Relaxed structures from a DFT study of the reaction O-H* + MoO2Cl2 → O-MoO2Cl* + HCl (first ligand exchange) on amorphous HfO2 with 6.7 OH per nm²

They can include metastable forms and reference structures, such as a clean host or a free molecule. Learned potentials proposed many of the starting structures, and made any amorphous part.

A slab (Cl2H14Hf28MoO65), relaxed in r2SCAN+rVV10 with the first 49 atoms held:
110
Lattice="11.0452 0 0 -0.3012 10.8186 0 0 0 30" pbc="T T F"
H 3.936 6.808 6
O 4.147 7.473 6.655
H 0.503 1.544 7.021
H 2.618 3.776 7.005
O 1.034 0.885 7.479
O 1.971 3.436 7.627
H 6.892 8.544 7.691
O 1.544 9.102 7.87
O 9.528 8.735 8.066
Hf 3.057 7.979 8.209
H 4.377 10.627 8.22
O 2.018 6.307 8.3
O 4.565 9.685 8.312
O 6.901 8.257 8.61
Hf -0.088 9.996 8.559
O 10.165 4.413 8.75
Hf 2.333 1.742 8.914
O 4.261 1.958 8.916
Hf 1.026 4.792 8.981
H 6.879 6.044 8.958
O 9.872 0.572 9.287
O 6.962 5.309 9.578
O 7.571 2.533 9.751
Hf 8.725 8.243 9.782
O 1.72 0.124 9.932
Hf 5.617 9.168 10.042
O 1.548 3.061 10.13
Hf 8.717 4.309 10.109
O 3.958 7.954 10.117
Hf 5.618 2.347 10.356
O 9.403 6.454 10.389
O 10.53 9.066 10.431
O 5.564 0.263 10.567
Hf 8.797 1.012 10.78
O 7.66 9.826 10.836
O 0.983 5.385 10.872
O 5.046 4.194 10.951
O 6.887 7.56 10.973
O 9.74 2.813 11.216
Hf 6.206 5.764 11.69
O 1.466 8.172 11.661
Hf 0.733 10.249 11.7
Hf -0.152 6.857 11.828
Hf 0.517 3.438 11.92
O 7.726 4.499 11.956
O 4.279 2.079 12.061
O 6.846 1.814 12.203
Hf 3.387 7.977 12.179
O 5.192 9.052 12.168
O 9.957 0.171 12.26
O 0.984 1.478 12.335
O 4.18 6.119 12.329
Hf 5.163 0.305 12.641
O 10.288 5.039 12.581
O 2.799 10.183 12.555
Hf 4.024 4 12.768
O 9.396 8.117 12.797
Hf 7.379 8.685 12.764
O 2.083 3.89 13.158
O 6.776 6.85 13.487
O 6.693 10.451 13.509
Hf 7.488 3.125 13.597
O 5.782 4.247 13.58
O 0.45 9.913 13.728
O 0.396 6.872 13.896
Hf 10.783 1.062 13.981
O -0.081 3.149 14.199
O 3.023 8.125 14.246
O 8.854 1.725 14.278
O 4.44 0.167 14.537
Hf 10.222 5.153 14.563
O 8.281 4.694 14.791
Hf 10.15 8.607 14.751
Hf 2.254 10.097 14.761
H 5.815 4.793 14.882
O 7.895 8.75 14.903
O 6.526 1.872 15.035
O 3.222 5.241 14.983
O 1.562 1.234 15.063
Hf 1.846 3.319 15.144
Hf 7.906 0.148 15.164
O 3.886 2.89 15.23
Hf 7.406 6.646 15.412
Hf 1.913 6.816 15.36
O 9.612 10.52 15.384
O 9.457 6.842 15.535
O 0.753 5.038 15.792
O 5.901 5.216 15.817
O 0.986 8.626 15.848
Hf 4.91 1.392 16.08
H 5.769 8.566 16.417
Hf 4.168 4.748 16.739
O 5.988 7.659 16.662
O 3.136 10.715 16.688
O 6.603 0.075 16.806
O 2.407 3.574 17.212
O 2.891 6.434 17.166
H 2.678 10.586 17.523
O 5.099 2.923 17.571
H 6.434 10.32 17.586
H 1.737 4.099 17.667
H 3.093 7.015 17.918
H 5.944 3.054 18.012
Cl 8.018 6.121 18.027
O 5.034 5.665 18.451
O 6.981 9.033 18.812
Mo 6.187 7.524 18.86
Cl 4.051 8.505 19.114
H 5.219 5.103 19.21
O 6.457 6.935 20.412

A slab (Cl2H14Hf28MoO65), relaxed in r2SCAN+rVV10 with the first 49 atoms held:
110
Lattice="11.0452 0 0 -0.3012 10.8186 0 0 0 30" pbc="T T F"
H 3.936 6.808 6
O 4.147 7.473 6.655
H 0.503 1.544 7.021
H 2.618 3.776 7.005
O 1.034 0.885 7.479
O 1.971 3.436 7.627
H 6.892 8.544 7.691
O 1.544 9.102 7.87
O 9.528 8.735 8.066
Hf 3.057 7.979 8.209
H 4.377 10.627 8.22
O 2.018 6.307 8.3
O 4.565 9.685 8.312
O 6.901 8.257 8.61
Hf -0.088 9.996 8.559
O 10.165 4.413 8.75
Hf 2.333 1.742 8.914
O 4.261 1.958 8.916
Hf 1.026 4.792 8.981
H 6.879 6.044 8.958
O 9.872 0.572 9.287
O 6.962 5.309 9.578
O 7.571 2.533 9.751
Hf 8.725 8.243 9.782
O 1.72 0.124 9.932
Hf 5.617 9.168 10.042
O 1.548 3.061 10.13
Hf 8.717 4.309 10.109
O 3.958 7.954 10.117
Hf 5.618 2.347 10.356
O 9.403 6.454 10.389
O 10.53 9.066 10.431
O 5.564 0.263 10.567
Hf 8.797 1.012 10.78
O 7.66 9.826 10.836
O 0.983 5.385 10.872
O 5.046 4.194 10.951
O 6.887 7.56 10.973
O 9.74 2.813 11.216
Hf 6.206 5.764 11.69
O 1.466 8.172 11.661
Hf 0.733 10.249 11.7
Hf -0.152 6.857 11.828
Hf 0.517 3.438 11.92
O 7.726 4.499 11.956
O 4.279 2.079 12.061
O 6.846 1.814 12.203
Hf 3.387 7.977 12.179
O 5.192 9.052 12.168
O 9.981 0.178 12.24
O 1.009 1.491 12.342
O 4.176 6.122 12.339
Hf 5.163 0.292 12.635
O 10.307 5.044 12.598
O 2.789 10.195 12.564
Hf 7.425 8.695 12.75
Hf 4.034 3.962 12.805
O 9.413 8.085 12.864
O 2.075 3.995 13.156
O 6.754 6.885 13.427
O 6.726 10.46 13.482
Hf 7.486 3.14 13.569
O 5.802 4.326 13.598
O 0.437 9.904 13.753
Hf 10.787 1.076 13.974
O 0.399 6.861 13.962
O -0.047 3.156 14.202
O 3.015 8.118 14.244
O 8.856 1.762 14.253
O 4.489 0.087 14.545
Hf 10.296 5.131 14.586
O 8.31 4.742 14.705
H 5.735 5.001 14.811
Hf 2.259 10.098 14.758
O 3.886 2.816 14.878
Hf 10.174 8.649 14.928
O 7.896 8.715 14.903
O 6.54 1.901 15.018
Hf 7.883 0.175 15.145
O 1.555 1.239 15.082
Hf 1.9 3.326 15.117
O 3.266 5.272 15.094
Hf 7.5 6.6 15.265
O 9.584 10.58 15.333
Hf 1.937 6.819 15.39
O 5.855 5.478 15.746
O 9.513 6.768 15.688
O 0.823 5.003 15.821
O 1.046 8.664 15.884
Hf 4.86 1.463 15.981
O 3.41 0.003 16.703
O 6.519 0.102 16.744
Hf 4.259 4.914 16.858
O 2.636 3.501 17.166
O 3.016 6.609 17.203
O 9.559 8.755 17.247
O 7.213 7.331 17.251
H 6.07 10.12 17.259
H 2.779 0.118 17.419
O 5.262 3.071 17.378
H 6.198 3.207 17.58
H 1.932 3.822 17.745
H 6.517 6.82 17.757
Cl 8.562 4.896 18.031
H 3.011 7.101 18.028
Mo 9.093 7.316 18.097
O 5.222 5.84 18.401
Cl 0.193 6.6 18.606
H 5.782 5.321 18.988
O 8.575 7.798 19.61

A slab (Cl2H14Hf28MoO65), relaxed in r2SCAN+rVV10 with the first 49 atoms held:
110
Lattice="11.0452 0 0 -0.3012 10.8186 0 0 0 30" pbc="T T F"
H 3.936 6.808 6
O 4.146 7.474 6.655
H 0.503 1.544 7.021
H 2.618 3.776 7.006
O 1.034 0.885 7.479
O 1.971 3.436 7.627
H 6.892 8.544 7.691
O 1.544 9.102 7.87
O 9.528 8.735 8.066
Hf 3.057 7.979 8.209
H 4.377 10.627 8.22
O 2.018 6.307 8.3
O 4.565 9.685 8.312
O 6.901 8.256 8.61
Hf -0.088 9.996 8.558
O 10.165 4.413 8.75
Hf 2.333 1.742 8.914
O 4.261 1.958 8.916
Hf 1.026 4.792 8.981
H 6.879 6.044 8.958
O 9.872 0.572 9.287
O 6.962 5.309 9.578
O 7.57 2.533 9.751
Hf 8.725 8.243 9.782
O 1.72 0.124 9.932
Hf 5.617 9.168 10.042
O 1.548 3.061 10.13
Hf 8.717 4.309 10.109
O 3.958 7.954 10.117
Hf 5.618 2.347 10.356
O 9.403 6.454 10.39
O 10.53 9.066 10.431
O 5.564 0.263 10.567
Hf 8.797 1.012 10.78
O 7.66 9.826 10.836
O 0.983 5.385 10.872
O 5.046 4.194 10.951
O 6.887 7.56 10.973
O 9.74 2.813 11.216
Hf 6.206 5.764 11.69
O 1.466 8.172 11.661
Hf 0.732 10.249 11.7
Hf -0.152 6.857 11.828
Hf 0.517 3.438 11.92
O 7.726 4.499 11.956
O 4.279 2.08 12.061
O 6.846 1.814 12.203
Hf 3.387 7.977 12.179
O 5.192 9.052 12.168
O 9.954 0.168 12.263
O 0.978 1.478 12.336
O 4.178 6.117 12.33
Hf 5.161 0.303 12.639
O 10.293 5.037 12.588
O 2.8 10.177 12.552
Hf 4.013 4.005 12.749
O 9.404 8.111 12.79
Hf 7.385 8.687 12.761
O 2.082 3.856 13.162
O 6.778 6.855 13.49
O 6.689 10.448 13.509
Hf 7.478 3.123 13.611
O 5.762 4.236 13.585
O 0.454 9.914 13.727
O 0.404 6.869 13.894
Hf 10.785 1.066 13.988
O -0.081 3.155 14.229
O 3.041 8.118 14.247
O 8.852 1.723 14.27
O 4.42 0.201 14.527
Hf 10.221 5.154 14.572
Hf 10.159 8.611 14.745
O 8.27 4.708 14.788
H 5.753 4.89 14.831
Hf 2.253 10.104 14.76
O 7.928 8.751 14.879
O 3.187 5.196 14.982
O 1.57 1.233 15.067
O 6.545 1.872 15.074
Hf 7.908 0.136 15.163
Hf 1.847 3.335 15.169
O 3.885 2.882 15.333
Hf 7.43 6.665 15.416
Hf 1.921 6.813 15.356
O 9.622 10.523 15.385
O 9.474 6.85 15.551
O 0.745 5.06 15.814
O 5.828 5.334 15.76
O 0.994 8.622 15.845
Hf 4.929 1.348 16.109
H 5.231 7.704 16.529
Hf 4.186 4.684 16.745
O 3.15 10.667 16.692
O 6.572 0.005 16.772
O 6.162 7.722 16.787
O 3.055 6.519 17.097
H 6.164 9.978 17.235
O 2.369 3.623 17.253
H 2.687 10.529 17.523
O 5.122 2.881 17.588
H 1.692 4.159 17.682
H 3.212 7.03 17.905
Cl 8.041 5.806 17.969
H 5.896 2.997 18.147
O 5.04 5.558 18.464
Mo 6.411 7.32 18.969
Cl 4.398 8.55 19.136
O 7.472 8.629 19.055
H 5.143 5.016 19.252
O 6.48 6.605 20.494

A slab (H14Hf28O63), relaxed in r2SCAN+rVV10 with the first 49 atoms held:
105
Lattice="11.0452 0 0 -0.3012 10.8186 0 0 0 30" pbc="T T F"
H 3.936 6.808 6
O 4.146 7.474 6.655
H 0.503 1.544 7.021
H 2.618 3.776 7.006
O 1.034 0.885 7.479
O 1.971 3.436 7.627
H 6.892 8.544 7.691
O 1.544 9.102 7.87
O 9.528 8.735 8.066
Hf 3.057 7.979 8.209
H 4.377 10.627 8.22
O 2.018 6.307 8.3
O 4.565 9.685 8.312
O 6.901 8.256 8.61
Hf -0.088 9.996 8.558
O 10.165 4.413 8.75
Hf 2.333 1.742 8.914
O 4.261 1.958 8.916
Hf 1.026 4.792 8.981
H 6.879 6.044 8.958
O 9.872 0.572 9.287
O 6.962 5.309 9.578
O 7.57 2.533 9.751
Hf 8.725 8.243 9.782
O 1.72 0.124 9.932
Hf 5.617 9.168 10.042
O 1.548 3.061 10.13
Hf 8.717 4.309 10.109
O 3.958 7.954 10.117
Hf 5.618 2.347 10.356
O 9.403 6.454 10.39
O 10.53 9.066 10.431
O 5.564 0.263 10.567
Hf 8.797 1.012 10.78
O 7.66 9.826 10.836
O 0.983 5.385 10.872
O 5.046 4.194 10.951
O 6.887 7.56 10.973
O 9.74 2.813 11.216
Hf 6.206 5.764 11.69
O 1.466 8.172 11.661
Hf 0.732 10.249 11.7
Hf -0.152 6.857 11.828
Hf 0.517 3.438 11.92
O 7.726 4.499 11.956
O 4.279 2.08 12.061
O 6.846 1.814 12.203
Hf 3.387 7.977 12.179
O 5.192 9.052 12.168
O 9.962 0.166 12.26
O 0.985 1.481 12.341
O 4.173 6.113 12.333
O 2.795 10.181 12.55
Hf 5.156 0.299 12.636
O 10.294 5.038 12.594
Hf 7.384 8.695 12.744
Hf 4.031 3.995 12.775
O 9.407 8.095 12.792
O 2.088 3.9 13.16
O 6.738 6.885 13.467
O 6.696 10.459 13.483
Hf 7.481 3.129 13.607
O 5.779 4.258 13.613
O 0.45 9.905 13.729
O 0.39 6.87 13.913
Hf 10.79 1.064 13.989
O -0.068 3.155 14.222
O 3.015 8.112 14.24
O 8.862 1.729 14.262
O 4.442 0.129 14.534
Hf 10.226 5.149 14.579
O 8.281 4.701 14.81
Hf 10.156 8.599 14.752
O 7.938 8.761 14.839
Hf 2.25 10.088 14.76
H 5.783 4.889 14.928
O 3.202 5.213 15.045
Hf 7.91 0.133 15.138
O 1.568 1.225 15.073
O 6.559 1.865 15.073
O 3.896 2.85 15.231
Hf 1.866 3.329 15.153
Hf 7.433 6.692 15.376
Hf 1.922 6.803 15.361
O 9.626 10.521 15.391
O 9.47 6.839 15.614
O 0.746 5.046 15.82
O 5.869 5.335 15.848
O 0.994 8.622 15.861
Hf 4.923 1.346 16.07
O 3.107 10.704 16.711
O 6.243 10.719 16.707
Hf 4.192 4.699 16.824
O 6.697 7.629 16.988
H 6.146 9.799 17.011
O 2.37 3.582 17.234
O 2.949 6.496 17.179
H 2.48 10.817 17.432
O 5.059 2.825 17.562
H 1.688 4.144 17.62
H 6.189 7.072 17.592
H 3.015 7.061 17.95
H 5.511 2.981 18.395
O 4.952 5.311 18.575
H 4.719 5.956 19.24

A slab (ClH13Hf28MoO65), relaxed in r2SCAN+rVV10 with the first 49 atoms held:
108
Lattice="11.0452 0 0 -0.3012 10.8186 0 0 0 30" pbc="T T F"
H 3.936 6.808 6
O 4.146 7.474 6.655
H 0.503 1.544 7.021
H 2.618 3.776 7.006
O 1.034 0.885 7.479
O 1.971 3.436 7.627
H 6.892 8.544 7.691
O 1.544 9.102 7.87
O 9.528 8.735 8.066
Hf 3.057 7.979 8.209
H 4.377 10.627 8.22
O 2.018 6.307 8.3
O 4.565 9.685 8.312
O 6.901 8.256 8.61
Hf -0.088 9.996 8.558
O 10.165 4.413 8.75
Hf 2.333 1.742 8.914
O 4.261 1.958 8.916
Hf 1.026 4.792 8.981
H 6.879 6.044 8.958
O 9.872 0.572 9.287
O 6.962 5.309 9.578
O 7.57 2.533 9.751
Hf 8.725 8.243 9.782
O 1.72 0.124 9.932
Hf 5.617 9.168 10.042
O 1.548 3.061 10.13
Hf 8.717 4.309 10.109
O 3.958 7.954 10.117
Hf 5.618 2.347 10.356
O 9.403 6.454 10.39
O 10.53 9.066 10.431
O 5.564 0.263 10.567
Hf 8.797 1.012 10.78
O 7.66 9.826 10.836
O 0.983 5.385 10.872
O 5.046 4.194 10.951
O 6.887 7.56 10.973
O 9.74 2.813 11.216
Hf 6.206 5.764 11.69
O 1.466 8.172 11.661
Hf 0.732 10.249 11.7
Hf -0.152 6.857 11.828
Hf 0.517 3.438 11.92
O 7.726 4.499 11.956
O 4.279 2.08 12.061
O 6.846 1.814 12.203
Hf 3.387 7.977 12.179
O 5.192 9.052 12.168
O 9.963 0.178 12.26
O 4.184 6.124 12.35
O 0.995 1.49 12.35
Hf 5.154 0.298 12.637
O 10.288 5.043 12.595
O 2.787 10.191 12.552
Hf 7.391 8.7 12.741
Hf 4.042 3.963 12.823
O 9.41 8.106 12.808
O 2.075 3.998 13.153
O 6.768 6.879 13.452
O 6.716 10.466 13.471
Hf 7.473 3.144 13.586
O 5.802 4.317 13.631
O 0.444 9.913 13.73
O 0.396 6.865 13.917
Hf 10.783 1.071 13.993
O -0.058 3.16 14.204
O 3.007 8.114 14.242
O 8.857 1.754 14.289
O 4.479 0.04 14.54
Hf 10.255 5.149 14.581
O 8.287 4.737 14.794
Hf 10.161 8.615 14.766
Hf 2.247 10.085 14.764
O 3.861 2.788 14.897
O 7.902 8.741 14.864
O 6.524 1.873 14.995
H 5.712 5.008 14.97
Hf 7.886 0.157 15.138
O 1.543 1.23 15.085
Hf 1.881 3.335 15.119
O 3.235 5.245 15.127
Hf 7.48 6.644 15.323
Hf 1.92 6.807 15.37
O 9.597 10.522 15.379
O 9.499 6.839 15.618
O 0.768 5.03 15.821
O 5.833 5.478 15.874
O 0.988 8.64 15.855
Hf 4.858 1.429 15.967
O 6.519 0.056 16.729
O 3.089 10.792 16.698
Hf 4.185 4.875 16.958
O 2.498 3.522 17.183
O 2.879 6.588 17.23
O 7.097 7.507 17.203
H 6.049 10.041 17.183
H 2.754 0.136 17.401
O 5.111 2.958 17.399
H 1.774 3.921 17.681
H 2.848 7.087 18.048
H 5.785 3.058 18.078
O 8.369 5.283 18.408
O 4.872 5.417 18.679
Mo 7.946 6.906 18.677
Cl 9.815 8.162 19.034
H 5.205 6.014 19.353
O 6.894 7.006 20.011
